Relaxed structures from a DFT study of an N dangling bond (backed by two Ga and one Al) near the interface of Al2O3 on Al0.25Ga0.75N(0001)

They can include metastable forms and reference structures, such as a clean host or a free molecule. Learned potentials proposed many of the starting structures, and made any amorphous part.

A reaction's end (Al71Ga56H6N75O79), relaxed in r2SCAN:
287
Lattice="11.4785 0 0 -0.4415 11.47 0 -0.3357 -0.4538 23.5157" pbc="T T T"
N 3.484 0.891 0.023
N 5.571 3.188 0.043
N 2.524 4.015 0.116
N 10.949 4.805 0.12
N 7.846 5.504 0.073
N 0.791 10.1 0.069
N 0.35 1.694 0.201
N 8.716 2.405 0.155
N 4.704 6.299 0.213
N 6.904 8.61 0.197
N 6.528 0.175 0.323
N 10.027 7.859 0.336
N 3.939 9.335 0.267
N 9.106 10.932 0.336
N 1.73 7.119 0.417
Al 5.167 1.469 0.732
Ga 2.176 2.19 0.726
Ga 7.343 3.73 0.69
Ga 10.467 3.015 0.756
Ga 4.317 4.471 0.775
Ga 1.218 5.264 0.828
Ga 9.568 6.011 0.819
Ga 6.541 6.773 0.788
Ga 2.555 10.631 0.77
Ga 10.949 11.352 0.812
Al 8.275 0.729 0.888
Al 3.498 7.588 0.896
Ga 0.329 8.382 0.893
Ga 8.651 9.106 0.913
Al 5.654 9.852 0.872
N 5.164 1.401 2.678
N 2.147 2.177 2.702
N 10.507 2.979 2.709
N 7.391 3.734 2.692
N 4.308 4.498 2.735
N 6.519 6.806 2.744
N 2.543 10.675 2.732
N 8.232 0.692 2.766
N 1.233 5.306 2.778
N 9.608 6.022 2.773
N 3.407 7.571 2.775
N 0.376 8.323 2.828
N 8.714 9.101 2.827
N 5.652 9.904 2.758
N 10.941 11.382 2.756
Al 6.496 0.194 3.348
Al 3.436 0.94 3.341
Ga 5.632 3.2 3.325
Ga 0.358 1.708 3.358
Ga 8.728 2.483 3.359
Ga 2.543 3.981 3.355
Ga 10.943 4.753 3.391
Ga 7.828 5.508 3.364
Ga 4.754 6.287 3.371
Al 1.677 7.055 3.384
Ga 10.056 7.815 3.4
Ga 6.942 8.588 3.415
Ga 3.865 9.378 3.369
Ga 0.799 10.13 3.414
Ga 9.156 10.901 3.4
N 6.517 0.185 5.248
N 3.401 0.902 5.259
N 0.309 1.728 5.317
N 8.781 2.482 5.318
N 5.642 3.218 5.283
N 2.541 3.98 5.306
N 10.923 4.71 5.35
N 7.808 5.549 5.318
N 4.795 6.317 5.325
N 1.661 7.041 5.283
N 10.027 7.843 5.348
N 3.836 9.396 5.316
N 6.984 8.567 5.365
N 0.822 10.136 5.357
N 9.168 10.844 5.352
Ga 8.281 0.686 5.931
Ga 5.172 1.435 5.907
Ga 7.412 3.738 5.921
Ga 4.318 4.509 5.898
Ga 9.602 6.029 5.929
Al 6.529 6.81 5.918
Ga 3.426 7.586 5.921
Ga 0.343 8.332 5.943
Al 8.729 9.092 5.939
Ga 5.63 9.875 5.924
Al 2.548 10.64 5.935
Ga 11.384 -0.075 5.968
Ga 2.094 2.196 5.95
Al 10.501 2.962 5.953
Ga 1.22 5.26 5.956
N 4.271 4.497 7.837
N 6.535 6.81 7.804
N 8.753 9.102 7.834
N 2.567 10.611 7.833
N -0.059 -0.048 7.925
N 8.285 0.709 7.889
N 5.16 1.448 7.857
N 2.058 2.23 7.927
N 10.499 2.906 7.863
N 7.44 3.702 7.874
N 1.252 5.228 7.931
N 9.618 6.014 7.87
N 3.433 7.626 7.874
N 0.347 8.319 7.891
N 5.586 9.879 7.87
Ga 5.629 3.238 8.443
Ga 4.759 6.302 8.417
Ga 6.963 8.621 8.447
Ga 6.503 0.196 8.506
Ga 3.396 0.925 8.515
Al 0.331 1.691 8.546
Al 8.75 2.451 8.467
Al 2.574 3.971 8.481
Ga 10.908 4.722 8.509
Ga 7.841 5.525 8.472
Ga 1.679 7.056 8.509
Ga 10.058 7.796 8.511
Al 3.856 9.381 8.475
Ga 0.807 10.098 8.54
Ga 9.194 10.888 8.506
N 4.769 6.279 10.335
N 8.78 2.467 10.35
N 5.606 3.27 10.378
N 2.657 3.979 10.389
N 7.814 5.536 10.42
N 6.94 8.697 10.38
N 3.857 9.415 10.371
N 6.463 0.206 10.467
N 3.37 0.89 10.484
N 0.305 1.681 10.494
N 10.879 4.696 10.48
N 1.695 7.031 10.483
N 10.063 7.76 10.457
N 0.851 10.046 10.504
N 9.214 10.884 10.452
Ga 7.408 3.715 10.918
Ga 1.24 5.201 10.887
Ga 5.126 1.513 11.03
Al 10.462 2.929 11.045
Al 4.386 4.562 10.985
Ga 6.505 6.863 10.96
Ga 3.497 7.598 10.975
Ga 8.748 9.107 11.004
Al 5.598 9.907 10.991
Ga 8.281 0.685 11.068
Ga 2.087 2.229 11.065
Ga 0.342 8.257 11.146
Al 2.554 10.599 11.112
Ga -0.059 -0.184 11.187
Ga 9.544 6.008 11.173
H 8.312 0.695 12.602
O 7.342 3.36 12.75
O 4.749 4.761 12.745
O 1.181 4.989 12.716
O 6.602 7.333 12.727
O 5.344 9.902 12.731
O 4.738 2.018 12.85
O 3.878 7.475 12.778
O 9.069 8.953 12.824
O 10.414 2.969 12.869
O 2.594 10.78 12.908
O 1.874 2.42 12.984
O 9.008 6.1 13.004
O 0.239 7.87 13.047
O -0.244 10.718 12.989
Al 5.696 3.383 13.622
Al 8.161 7.636 13.556
Al 8.769 2.837 13.741
Al 0.52 3.565 13.665
Al 5.327 8.286 13.695
Al 3.995 6.027 13.799
Al 0.845 6.368 13.781
Al 4.172 10.73 13.83
Al 10.577 9.181 13.948
Al 3.32 2.165 13.984
Al 1.145 11.149 14.182
O 8.695 1.272 14.624
O -0.356 5.329 14.579
O 2.413 6.167 14.65
O 5.552 0.392 14.816
O 4.148 3.539 14.833
Al 9.343 5.691 14.789
O 6.97 8.556 14.751
O 5.107 6.767 14.918
O 4.246 9.3 14.862
O 3.103 0.688 14.994
O 9.032 3.939 15.046
O 9.615 7.591 14.979
O 0.443 0.796 15.051
O 6.687 2.904 15.082
O 0.756 9.645 15.119
O 9.478 10.183 15.118
Al 10.173 0.435 15.255
Al 7.05 1.081 15.436
O 0.881 3.344 15.393
O 7.529 5.843 15.512
Al 8.003 9.54 15.844
Al 6.517 7.227 16.006
Al 7.507 4.129 16.169
Al -0.105 4.728 16.317
Al 4.516 0.749 16.351
Al 2.36 6.352 16.418
O 7.27 11.007 16.416
Al 0.564 1.915 16.544
Al 4.362 3.857 16.573
Al 4.034 9.029 16.552
O 2.52 8.101 16.729
O 10.318 1.259 16.783
O 9.754 5.68 16.794
Al 0.995 9.111 16.77
O 0.738 6.142 16.852
Al 9.656 7.467 16.894
O 6.153 1.34 17.037
O 7.992 8.159 16.971
O 3.82 2.265 17.122
O 5.941 4.416 17.216
O 5.319 7.952 17.214
O 3.277 5.107 17.274
O 10.811 8.778 17.294
O 3.952 10.659 17.296
O -0.199 3.39 17.53
O 8.494 3.691 17.655
Al 7.164 0.294 17.936
Al 9.62 2.375 17.944
O 1.519 1.306 17.983
O 1.565 9.796 18.367
Al 9.085 5.24 18.532
O 8.49 1.108 18.657
Al 3.273 2.222 18.802
O 9.715 7.114 18.829
Al 5.071 7.584 18.932
Al 5.907 4.54 19.037
Al 10.271 9.196 18.97
Al 1.521 -0.092 19.101
O 5.897 10.716 19.093
O 2.11 3.582 19.192
Al 2.957 5.204 19.2
O 8.677 10.015 19.206
Al 4.083 10.565 19.215
O -0.632 10.908 19.193
Al 0.285 3.362 19.318
O 4.674 5.915 19.274
O 1.712 6.555 19.304
O 3.743 8.728 19.259
O 10.663 4.837 19.439
O 3.398 0.517 19.469
O 10.569 2.056 19.475
O 4.803 3.181 19.514
Al 1.946 8.355 19.517
Al 9.85 0.388 19.565
O 7.543 5.125 19.563
Al -0.208 6.563 19.666
Al 7.102 9.615 19.729
O 6.479 8.028 19.814
O 0.11 8.397 19.956
O 1.576 -0.345 21.024
O 3.152 4.947 21.128
O 6.69 1.958 21.227
O 0.542 3.539 21.209
O 3.981 10.523 21.2
O 9.29 0.529 21.292
O 2.039 8.596 21.341
O 3.401 2.185 21.424
Al 5.217 2.849 21.402
O 5.817 4.666 21.419
O 10.619 6.251 21.401
O 8.914 3.746 21.466
Al 7.595 5.057 21.504
H 1.695 6.035 21.462
O 7.22 9.69 21.503
Al 3.179 0.367 21.555
H 0.994 6.159 21.644
O 7.955 6.86 21.62
O 4.8 7.549 21.602
O 10.005 9.2 21.621
Al 0.461 9.519 21.632
Al 2.24 3.535 21.746
Al 10.561 4.439 21.723
Al 8.31 2.025 21.772
Al 6.587 8.013 21.763
Al 4.499 5.795 21.864
Al 3.656 8.919 21.916
Al 9.561 7.478 22.026
Al 8.735 10.403 22.034
H 0.007 1.215 22.695
H 6.221 -0.297 22.813
H 1.408 6.712 22.917

A reaction's end (Al71Ga56H6N75O79), relaxed in HSE06:
287
Lattice="11.4785 0 0 -0.4415 11.47 0 -0.3357 -0.4538 23.5157" pbc="T T T"
N 3.482 0.892 0.023
N 5.568 3.191 0.05
N 2.523 4.014 0.115
N 10.949 4.804 0.123
N 7.843 5.505 0.079
N 0.79 10.101 0.073
N 0.349 1.694 0.209
N 8.716 2.406 0.162
N 4.703 6.3 0.216
N 6.903 8.611 0.2
N 6.526 0.175 0.329
N 10.026 7.86 0.337
N 3.936 9.337 0.266
N 9.106 10.933 0.336
N 1.73 7.118 0.418
Al 5.165 1.47 0.734
Ga 2.177 2.191 0.728
Ga 7.34 3.729 0.692
Ga 10.467 3.015 0.761
Ga 4.313 4.472 0.776
Ga 1.218 5.264 0.828
Ga 9.568 6.012 0.818
Ga 6.538 6.775 0.789
Ga 2.555 10.632 0.77
Ga 10.947 11.353 0.816
Al 8.273 0.729 0.891
Al 3.497 7.59 0.898
Ga 0.33 8.381 0.893
Ga 8.65 9.108 0.912
Al 5.651 9.852 0.875
N 5.161 1.403 2.68
N 2.145 2.179 2.704
N 10.506 2.98 2.713
N 7.389 3.735 2.694
N 4.306 4.5 2.736
N 6.517 6.807 2.745
N 2.541 10.677 2.732
N 8.232 0.692 2.769
N 1.231 5.306 2.779
N 9.607 6.023 2.773
N 3.407 7.573 2.776
N 0.375 8.325 2.828
N 8.713 9.101 2.827
N 5.65 9.903 2.76
N 10.939 11.382 2.759
Al 6.494 0.194 3.346
Al 3.434 0.94 3.342
Ga 5.63 3.202 3.324
Ga 0.357 1.708 3.359
Ga 8.726 2.485 3.359
Ga 2.543 3.983 3.357
Ga 10.941 4.755 3.392
Ga 7.826 5.51 3.362
Ga 4.753 6.288 3.371
Al 1.675 7.056 3.383
Ga 10.054 7.816 3.399
Ga 6.942 8.588 3.414
Ga 3.862 9.382 3.368
Ga 0.799 10.131 3.414
Ga 9.154 10.9 3.401
N 6.516 0.186 5.247
N 3.399 0.904 5.26
N 0.307 1.729 5.317
N 8.778 2.483 5.318
N 5.64 3.22 5.283
N 2.54 3.982 5.307
N 10.921 4.713 5.349
N 7.806 5.55 5.317
N 4.793 6.319 5.324
N 1.66 7.042 5.283
N 10.026 7.844 5.347
N 3.835 9.397 5.315
N 6.982 8.569 5.364
N 0.82 10.137 5.357
N 9.167 10.846 5.352
Ga 8.281 0.688 5.928
Ga 5.17 1.436 5.903
Ga 2.091 2.198 5.949
Ga 7.41 3.739 5.919
Ga 4.316 4.51 5.897
Ga 9.599 6.031 5.928
Al 6.528 6.812 5.917
Ga 3.425 7.588 5.92
Ga 0.342 8.334 5.941
Al 8.728 9.093 5.938
Ga 5.628 9.877 5.921
Al 2.546 10.641 5.933
Ga 11.383 -0.072 5.968
Al 10.499 2.964 5.95
Ga 1.218 5.26 5.954
N 4.269 4.499 7.836
N 6.533 6.812 7.803
N 8.751 9.105 7.833
N 2.565 10.613 7.831
N -0.06 -0.046 7.924
N 8.283 0.711 7.887
N 5.158 1.45 7.854
N 2.056 2.232 7.925
N 10.498 2.909 7.861
N 7.436 3.705 7.871
N 1.25 5.231 7.929
N 9.616 6.016 7.868
N 3.432 7.627 7.872
N 0.347 8.32 7.889
N 5.585 9.882 7.867
Ga 5.626 3.239 8.44
Ga 4.757 6.303 8.415
Ga 6.96 8.623 8.441
Ga 6.5 0.198 8.503
Ga 3.394 0.927 8.511
Al 0.329 1.694 8.544
Al 8.748 2.454 8.459
Al 2.571 3.974 8.479
Ga 10.906 4.723 8.505
Ga 7.84 5.527 8.469
Ga 1.678 7.058 8.507
Ga 10.057 7.798 8.506
Al 3.856 9.383 8.469
Ga 0.807 10.099 8.537
Ga 9.193 10.892 8.503
N 8.777 2.475 10.341
N 4.769 6.28 10.334
N 5.604 3.272 10.375
N 2.653 3.982 10.388
N 7.811 5.539 10.416
N 6.939 8.701 10.374
N 3.855 9.417 10.365
N 9.214 10.887 10.45
N 6.462 0.21 10.464
N 3.367 0.894 10.479
N 0.304 1.684 10.493
N 10.877 4.701 10.475
N 1.695 7.032 10.48
N 10.062 7.763 10.452
N 0.85 10.046 10.501
Ga 7.405 3.719 10.914
Ga 1.236 5.203 10.886
Ga 5.124 1.515 11.024
Al 10.459 2.934 11.038
Al 4.384 4.563 10.983
Ga 6.504 6.868 10.957
Ga 3.497 7.6 10.968
Ga 8.748 9.109 11
Al 5.595 9.911 10.986
Ga 8.283 0.694 11.054
Ga 2.085 2.232 11.063
Ga 0.341 8.257 11.144
Al 2.553 10.603 11.106
Ga -0.059 -0.182 11.182
Ga 9.539 6.012 11.168
H 8.323 0.729 12.594
O 7.336 3.361 12.744
O 4.74 4.758 12.749
O 1.167 4.988 12.713
O 6.607 7.347 12.721
O 5.335 9.909 12.725
O 4.74 2.015 12.842
O 3.886 7.481 12.769
O 9.075 8.955 12.82
O 10.408 2.972 12.862
O 2.592 10.783 12.902
O 1.879 2.425 12.983
O 9.007 6.108 13.001
O 0.241 7.868 13.045
O -0.239 10.72 12.986
Al 5.693 3.375 13.621
Al 8.165 7.642 13.553
Al 8.759 2.838 13.738
Al 0.513 3.563 13.659
Al 5.33 8.295 13.689
Al 4.002 6.04 13.79
Al 0.843 6.365 13.781
Al 4.166 10.734 13.829
Al 10.581 9.184 13.942
Al 3.326 2.154 13.978
Al 1.144 11.143 14.183
O 8.7 1.272 14.62
O -0.361 5.335 14.577
O 2.419 6.166 14.64
O 6.975 8.561 14.746
O 5.554 0.393 14.812
O 4.158 3.515 14.839
Al 9.338 5.696 14.785
O 5.112 6.779 14.908
O 4.25 9.305 14.86
O 3.111 0.675 14.985
O 9.026 3.946 15.036
O 9.605 7.594 14.979
O 0.449 0.789 15.059
O 6.698 2.901 15.075
O 0.752 9.639 15.118
O 9.485 10.186 15.111
Al 10.177 0.437 15.254
Al 7.054 1.078 15.43
O 0.855 3.34 15.389
O 7.527 5.846 15.522
Al 8.014 9.538 15.834
Al 6.52 7.236 15.998
Al 7.51 4.13 16.167
Al 4.525 0.743 16.348
Al -0.111 4.727 16.312
Al 2.364 6.343 16.41
O 7.281 11.005 16.404
Al 0.559 1.917 16.548
Al 4.034 9.025 16.547
Al 4.367 3.842 16.577
O 2.521 8.095 16.72
O 10.32 1.266 16.778
O 9.754 5.678 16.793
O 0.744 6.136 16.837
Al 0.991 9.097 16.766
Al 9.649 7.462 16.895
O 6.161 1.328 17.028
O 7.992 8.165 16.966
O 3.825 2.252 17.128
O 5.943 4.402 17.219
O 5.318 7.949 17.212
O 3.279 5.098 17.269
O 10.808 8.77 17.295
O 3.955 10.653 17.294
O -0.196 3.394 17.533
O 8.499 3.692 17.653
Al 7.171 0.282 17.925
Al 9.622 2.375 17.942
O 1.515 1.312 17.992
O 1.557 9.789 18.362
Al 9.086 5.234 18.534
O 8.495 1.099 18.647
Al 3.268 2.22 18.805
O 9.714 7.103 18.825
Al 5.067 7.587 18.931
Al 5.904 4.54 19.037
Al 10.277 9.201 18.968
Al 1.522 -0.095 19.099
O 5.901 10.712 19.087
O 2.11 3.581 19.201
Al 2.957 5.202 19.199
O 8.682 10.011 19.22
Al 4.083 10.562 19.21
O -0.633 10.911 19.193
Al 0.283 3.36 19.319
O 4.672 5.917 19.269
O 1.707 6.555 19.301
O 3.738 8.728 19.258
O 10.661 4.834 19.445
O 3.395 0.512 19.467
O 10.563 2.057 19.474
O 4.798 3.186 19.518
Al 1.94 8.354 19.517
Al 9.848 0.389 19.567
O 7.542 5.116 19.565
Al -0.214 6.56 19.667
Al 7.103 9.615 19.734
O 6.469 8.035 19.819
O 0.104 8.394 19.957
O 1.577 -0.349 21.022
O 3.15 4.952 21.13
O 6.69 1.974 21.236
O 0.54 3.538 21.21
O 3.977 10.521 21.197
O 9.282 0.531 21.292
O 2.035 8.596 21.339
O 3.401 2.183 21.423
Al 5.214 2.855 21.405
O 5.813 4.671 21.424
O 10.613 6.251 21.402
O 8.913 3.747 21.476
Al 7.592 5.055 21.508
H 1.686 6.033 21.458
O 7.222 9.687 21.506
Al 3.178 0.364 21.552
H 0.983 6.155 21.644
O 7.951 6.86 21.623
O 4.797 7.55 21.607
O 10.008 9.2 21.629
Al 0.461 9.52 21.635
Al 2.24 3.536 21.742
Al 10.56 4.44 21.724
Al 8.306 2.028 21.78
Al 6.584 8.013 21.766
Al 4.496 5.797 21.868
Al 3.652 8.919 21.913
Al 9.557 7.478 22.028
Al 8.736 10.403 22.032
H 0.005 1.216 22.706
H 6.219 -0.299 22.821
H 1.414 6.709 22.92

A reaction's end (Al71Ga56H6N75O79), relaxed in HSE06:
287
Lattice="11.4785 0 0 -0.4415 11.47 0 -0.3357 -0.4538 23.5157" pbc="T T T"
N 3.482 0.892 0.023
N 5.568 3.191 0.05
N 2.523 4.014 0.114
N 10.949 4.805 0.123
N 7.843 5.505 0.079
N 0.79 10.101 0.072
N 0.349 1.695 0.209
N 8.716 2.406 0.161
N 4.703 6.3 0.216
N 6.903 8.611 0.2
N 6.526 0.175 0.329
N 10.026 7.86 0.336
N 3.937 9.337 0.266
N 9.106 10.933 0.335
N 1.73 7.119 0.417
Al 5.165 1.47 0.733
Ga 2.177 2.191 0.728
Ga 7.34 3.729 0.692
Ga 10.467 3.015 0.76
Ga 4.313 4.472 0.775
Ga 1.218 5.265 0.827
Ga 9.568 6.012 0.817
Ga 6.538 6.775 0.789
Ga 2.555 10.633 0.77
Ga 10.947 11.353 0.815
Al 8.273 0.729 0.891
Al 3.497 7.59 0.898
Ga 0.33 8.381 0.893
Ga 8.65 9.109 0.912
Al 5.651 9.852 0.874
N 5.162 1.403 2.679
N 2.146 2.179 2.704
N 10.506 2.98 2.713
N 7.389 3.735 2.694
N 4.306 4.5 2.736
N 6.518 6.808 2.744
N 2.541 10.677 2.732
N 8.233 0.692 2.768
N 1.231 5.306 2.778
N 9.607 6.023 2.772
N 3.407 7.573 2.776
N 0.375 8.325 2.828
N 8.713 9.101 2.826
N 5.65 9.903 2.76
N 10.939 11.382 2.758
Al 6.494 0.194 3.345
Al 3.434 0.941 3.341
Ga 5.63 3.202 3.324
Ga 0.357 1.709 3.359
Ga 8.726 2.485 3.358
Ga 2.543 3.983 3.356
Ga 10.941 4.755 3.391
Ga 7.826 5.51 3.362
Ga 4.753 6.288 3.37
Al 1.675 7.056 3.382
Ga 10.054 7.816 3.399
Ga 6.942 8.589 3.414
Ga 3.862 9.382 3.368
Ga 0.799 10.131 3.414
Ga 9.154 10.9 3.4
N 6.516 0.186 5.246
N 3.399 0.905 5.259
N 0.307 1.729 5.317
N 8.778 2.483 5.317
N 5.64 3.22 5.283
N 2.54 3.982 5.306
N 10.921 4.713 5.349
N 7.806 5.55 5.316
N 4.793 6.319 5.324
N 1.66 7.042 5.283
N 10.027 7.844 5.347
N 3.835 9.398 5.314
N 6.982 8.569 5.364
N 0.82 10.137 5.356
N 9.167 10.846 5.352
Ga 8.281 0.688 5.928
Ga 5.17 1.436 5.903
Ga 2.091 2.198 5.949
Ga 7.41 3.74 5.919
Ga 4.316 4.511 5.896
Ga 9.599 6.031 5.928
Al 6.528 6.812 5.916
Ga 3.425 7.588 5.919
Ga 0.342 8.334 5.94
Al 8.729 9.093 5.938
Ga 5.628 9.877 5.921
Al 2.546 10.641 5.933
Ga 11.383 -0.072 5.968
Al 10.499 2.964 5.95
Ga 1.218 5.26 5.954
N 4.269 4.5 7.836
N 6.533 6.812 7.803
N 8.751 9.105 7.833
N 2.565 10.613 7.831
N -0.06 -0.045 7.924
N 8.283 0.711 7.886
N 5.158 1.45 7.854
N 2.056 2.232 7.925
N 10.498 2.909 7.86
N 7.436 3.705 7.871
N 1.25 5.231 7.929
N 9.616 6.016 7.868
N 3.432 7.627 7.872
N 0.347 8.321 7.889
N 5.585 9.882 7.866
Ga 5.626 3.24 8.44
Ga 4.757 6.303 8.415
Ga 6.96 8.623 8.441
Ga 6.5 0.198 8.503
Ga 3.394 0.927 8.511
Al 0.329 1.694 8.544
Al 8.748 2.454 8.459
Al 2.571 3.974 8.479
Ga 10.906 4.723 8.505
Ga 7.84 5.527 8.469
Ga 1.678 7.058 8.507
Ga 10.057 7.798 8.506
Al 3.856 9.383 8.469
Ga 0.807 10.1 8.537
Ga 9.193 10.892 8.503
N 8.777 2.475 10.34
N 4.769 6.281 10.334
N 5.604 3.272 10.375
N 2.653 3.982 10.388
N 7.811 5.539 10.416
N 6.939 8.701 10.374
N 3.855 9.417 10.365
N 9.214 10.887 10.449
N 6.462 0.21 10.464
N 3.367 0.894 10.478
N 0.304 1.684 10.493
N 10.877 4.702 10.475
N 1.695 7.032 10.48
N 10.062 7.763 10.452
N 0.85 10.046 10.501
Ga 7.405 3.719 10.914
Ga 1.236 5.203 10.886
Ga 5.124 1.515 11.024
Al 10.459 2.935 11.038
Al 4.384 4.563 10.983
Ga 6.504 6.869 10.957
Ga 3.497 7.6 10.968
Ga 8.748 9.109 10.999
Al 5.595 9.911 10.985
Ga 8.283 0.694 11.054
Ga 2.085 2.232 11.063
Ga 0.341 8.257 11.143
Al 2.553 10.603 11.106
Ga -0.059 -0.182 11.182
Ga 9.539 6.013 11.168
H 8.323 0.729 12.593
O 7.336 3.361 12.744
O 4.74 4.758 12.749
O 1.167 4.988 12.713
O 6.607 7.347 12.721
O 5.335 9.909 12.725
O 4.74 2.015 12.842
O 3.886 7.481 12.768
O 9.075 8.955 12.819
O 10.408 2.972 12.862
O 2.591 10.783 12.902
O 1.88 2.425 12.983
O 9.006 6.109 13
O 0.241 7.868 13.044
O -0.239 10.72 12.986
Al 5.693 3.376 13.621
Al 8.165 7.642 13.553
Al 8.759 2.838 13.738
Al 0.514 3.563 13.659
Al 5.33 8.295 13.689
Al 4.002 6.04 13.79
Al 0.843 6.365 13.78
Al 4.165 10.735 13.829
Al 10.581 9.184 13.942
Al 3.326 2.153 13.977
Al 1.144 11.142 14.182
O 8.7 1.271 14.62
O -0.361 5.336 14.577
O 2.419 6.165 14.639
O 6.975 8.561 14.745
O 5.555 0.393 14.812
O 4.159 3.514 14.838
Al 9.338 5.696 14.785
O 5.112 6.779 14.908
O 4.25 9.305 14.859
O 3.112 0.675 14.984
O 9.027 3.947 15.036
O 9.605 7.594 14.978
O 0.45 0.789 15.059
O 6.699 2.901 15.075
O 0.752 9.639 15.118
O 9.485 10.186 15.11
Al 10.177 0.437 15.254
Al 7.055 1.078 15.429
O 0.855 3.341 15.388
O 7.527 5.847 15.522
Al 8.014 9.538 15.833
Al 6.52 7.236 15.998
Al 7.51 4.13 16.167
Al 4.525 0.743 16.347
Al -0.111 4.728 16.312
Al 2.364 6.343 16.41
O 7.281 11.005 16.404
Al 0.559 1.918 16.547
Al 4.034 9.025 16.547
Al 4.367 3.842 16.577
O 2.521 8.095 16.72
O 10.32 1.266 16.777
O 9.754 5.678 16.793
O 0.744 6.136 16.837
Al 0.992 9.097 16.766
Al 9.649 7.462 16.894
O 6.161 1.328 17.028
O 7.992 8.165 16.966
O 3.825 2.251 17.128
O 5.943 4.402 17.218
O 5.318 7.949 17.212
O 3.279 5.098 17.269
O 10.808 8.77 17.295
O 3.955 10.653 17.294
O -0.196 3.394 17.533
O 8.499 3.692 17.653
Al 7.171 0.282 17.924
Al 9.622 2.374 17.942
O 1.515 1.312 17.992
O 1.557 9.789 18.362
Al 9.086 5.234 18.534
O 8.495 1.099 18.646
Al 3.268 2.22 18.805
O 9.714 7.103 18.825
Al 5.067 7.587 18.931
Al 5.905 4.54 19.037
Al 10.277 9.201 18.968
Al 1.522 -0.095 19.099
O 5.901 10.712 19.087
O 2.111 3.581 19.201
Al 2.957 5.202 19.199
O 8.682 10.011 19.22
Al 4.084 10.562 19.21
O -0.633 10.911 19.192
Al 0.283 3.36 19.319
O 4.672 5.917 19.269
O 1.707 6.555 19.301
O 3.738 8.728 19.258
O 10.661 4.834 19.446
O 3.395 0.512 19.466
O 10.564 2.057 19.473
O 4.798 3.186 19.518
Al 1.94 8.354 19.517
Al 9.848 0.389 19.567
O 7.542 5.116 19.565
Al -0.214 6.561 19.667
Al 7.103 9.615 19.734
O 6.469 8.035 19.819
O 0.105 8.394 19.957
O 1.577 -0.349 21.022
O 3.15 4.952 21.13
O 6.69 1.974 21.235
O 0.54 3.537 21.21
O 3.977 10.521 21.196
O 9.282 0.531 21.292
O 2.035 8.596 21.339
O 3.401 2.183 21.422
Al 5.214 2.856 21.404
O 5.813 4.671 21.424
O 10.613 6.251 21.402
O 8.913 3.747 21.475
Al 7.592 5.055 21.508
H 1.686 6.031 21.458
O 7.222 9.687 21.505
Al 3.178 0.364 21.552
H 0.983 6.15 21.644
O 7.951 6.86 21.623
O 4.797 7.55 21.607
O 10.008 9.2 21.628
Al 0.461 9.52 21.634
Al 2.24 3.536 21.741
Al 10.56 4.44 21.723
Al 8.306 2.028 21.78
Al 6.584 8.013 21.766
Al 4.497 5.797 21.868
Al 3.652 8.919 21.913
Al 9.557 7.478 22.027
Al 8.736 10.403 22.032
H 0.005 1.217 22.705
H 6.219 -0.299 22.821
H 1.414 6.711 22.919
